Relaxed point defects in LiHgI3 (I-4)

Each is one defect in a periodic cell, named by the atoms that it adds and removes. Nearby atoms may have rearranged, and its site needn't be the most stable one. Unless it was free, the lattice is the bulk crystal's, which may come from another functional.

Te in place of one I atom (Hg10I29Li10Te, charge -1), loosely relaxed in r2SCAN+rVV10:
50
Lattice="-9.7585 0 0 0 -9.7585 0 0 0 19.0071" pbc="T T T"
I -0.076 -0.016 0.023
Hg -4.858 -5.231 0.121
I -1.756 -5.575 0.228
I -7.831 -4.062 0.23
Hg -7.013 -8.28 1.641
Hg -2.392 -1.21 1.582
I -3.033 -8.641 3.073
I -6.803 -1.029 3.134
I -8.794 -6.745 3.228
I -4.887 -4.883 3.248
I -0.95 -3.049 3.196
Li -0.973 -7.92 4.724
Li -8.804 -1.852 4.742
Li -4.89 -0.017 4.716
Li -6.769 -5.859 4.8
Li -3 -3.886 4.783
I -1.781 -5.808 6.347
I -6.039 -7.951 6.441
I -7.994 -3.953 6.371
I -3.703 -1.804 6.447
I -0.032 -0.006 6.432
Hg -6.062 -2.51 7.747
Hg -3.704 -7.224 7.769
I -8.967 -6.851 9.285
I -0.79 -2.913 9.299
I -4.885 -4.872 9.505
Hg -0.007 -0.003 9.47
I -2.904 -8.97 9.728
I -6.864 -0.78 9.722
Hg -7.23 -6.029 11.244
Hg -2.543 -3.727 11.25
I -9.747 -9.752 12.553
I -5.784 -7.96 12.635
I -1.81 -6.064 12.568
I -7.951 -3.698 12.59
I -3.982 -1.771 12.612
Li -7.888 -8.787 14.235
Li -3.906 -6.727 14.242
Li -5.866 -2.979 14.248
Li -1.867 -0.957 14.191
Li -0.018 -4.873 14.279
I -3.022 -8.832 15.781
I -8.611 -6.728 15.85
I -4.813 -4.818 15.755
I -1.188 -2.997 15.849
I -6.733 -0.903 15.84
Hg -1.157 -7.449 17.379
Hg -8.667 -2.309 17.361
Te -5.483 -7.775 18.595
I -4.242 -2.281 18.879

Te in place of one I atom (Hg10I29Li10Te, charge +1), loosely relaxed in r2SCAN+rVV10:
50
Lattice="-9.7585 0 0 0 -9.7585 0 0 0 19.0071" pbc="T T T"
I -1.476 -5.766 0.253
Hg -4.141 -5.297 0.829
Hg -7.1 -8.176 1.667
Hg -2.419 -1.235 1.725
I -6.714 -0.892 2.858
I -3.028 -8.567 2.998
I -0.797 -3.04 3.111
I -8.776 -6.634 3.371
I -4.905 -4.529 3.435
Li -4.86 -9.751 4.73
Li -8.664 -1.745 4.679
Li -0.965 -7.919 4.79
Li -2.76 -3.797 4.929
Li -6.715 -5.86 4.969
I -7.943 -3.852 6.335
I -1.765 -5.842 6.404
I -0.008 -0.039 6.385
I -6.012 -7.98 6.474
I -3.692 -1.75 6.483
Hg -3.675 -7.272 7.846
Hg -6.042 -2.468 7.83
I -9.003 -6.902 9.282
I -0.746 -2.956 9.306
I -4.935 -4.904 9.482
Hg -0.025 -0.055 9.473
I -2.871 -9.049 9.769
I -6.922 -0.758 9.783
Hg -7.273 -6.046 11.205
Hg -2.586 -3.781 11.152
I -1.856 -6.141 12.491
I -4.088 -1.866 12.548
I -5.78 -7.964 12.607
I -7.972 -3.748 12.651
I -0.077 -0.178 12.755
Li -7.821 -8.896 14.111
Li -3.909 -6.765 14.173
Li -0.146 -4.917 14.16
Li -5.843 -3.113 14.218
Li -2.14 -1.01 14.217
I -8.748 -6.852 15.707
I -4.714 -4.865 15.827
I -1.471 -3.194 15.938
I -3.281 -8.871 15.951
I -6.55 -0.884 15.967
Hg -8.99 -1.851 16.414
Hg -1.134 -7.759 17.315
Te -6.199 -6.681 18.569
I -4.127 -2.327 18.91
I -9.719 -0.16 18.941
I -7.691 -4.415 18.96

Te in place of one I atom (Hg10I29Li10Te, atomic moments summing to 0.6 μB), loosely relaxed in r2SCAN+rVV10:
50
Lattice="-9.7585 0 0 0 -9.7585 0 0 0 19.0071" pbc="T T T"
I -7.736 -4.127 0.107
I -1.506 -5.684 0.241
Hg -4.231 -5.372 0.646
Hg -6.99 -8.284 1.57
Hg -2.387 -1.259 1.626
I -6.712 -0.958 2.924
I -3.037 -8.607 2.979
I -0.832 -3.042 3.156
I -8.749 -6.728 3.278
I -4.863 -4.66 3.363
Li -4.864 -9.755 4.7
Li -0.971 -7.904 4.718
Li -8.697 -1.754 4.678
Li -6.75 -5.87 4.862
Li -2.818 -3.822 4.879
I -7.958 -3.883 6.304
I -6.022 -7.961 6.427
I -1.755 -5.832 6.37
I -3.713 -1.769 6.445
I -0.038 -0.018 6.376
Hg -3.705 -7.213 7.808
Hg -6.05 -2.517 7.8
I -8.981 -6.869 9.267
I -0.787 -2.917 9.269
I -4.909 -4.877 9.493
Hg -0.019 -0.012 9.45
I -2.898 -8.994 9.732
I -6.894 -0.762 9.731
Hg -7.258 -6.06 11.227
Hg -2.538 -3.701 11.218
I -1.873 -6.081 12.526
I -5.802 -7.971 12.637
I -7.97 -3.72 12.575
I -4.023 -1.809 12.622
I -0.074 -0.051 12.582
Li -7.894 -8.913 14.157
Li -3.932 -6.736 14.232
Li -0.09 -4.872 14.175
Li -5.891 -3.039 14.238
Li -1.977 -0.925 14.246
I -8.753 -6.821 15.717
I -4.837 -4.855 15.81
I -1.282 -3.069 15.831
I -3.241 -8.859 15.948
I -6.725 -0.938 15.872
Hg -8.738 -2.375 17.212
Hg -1.17 -7.661 17.332
Te -6.049 -6.97 18.437
I -4.121 -2.35 18.85
I -0.001 -0.093 18.995
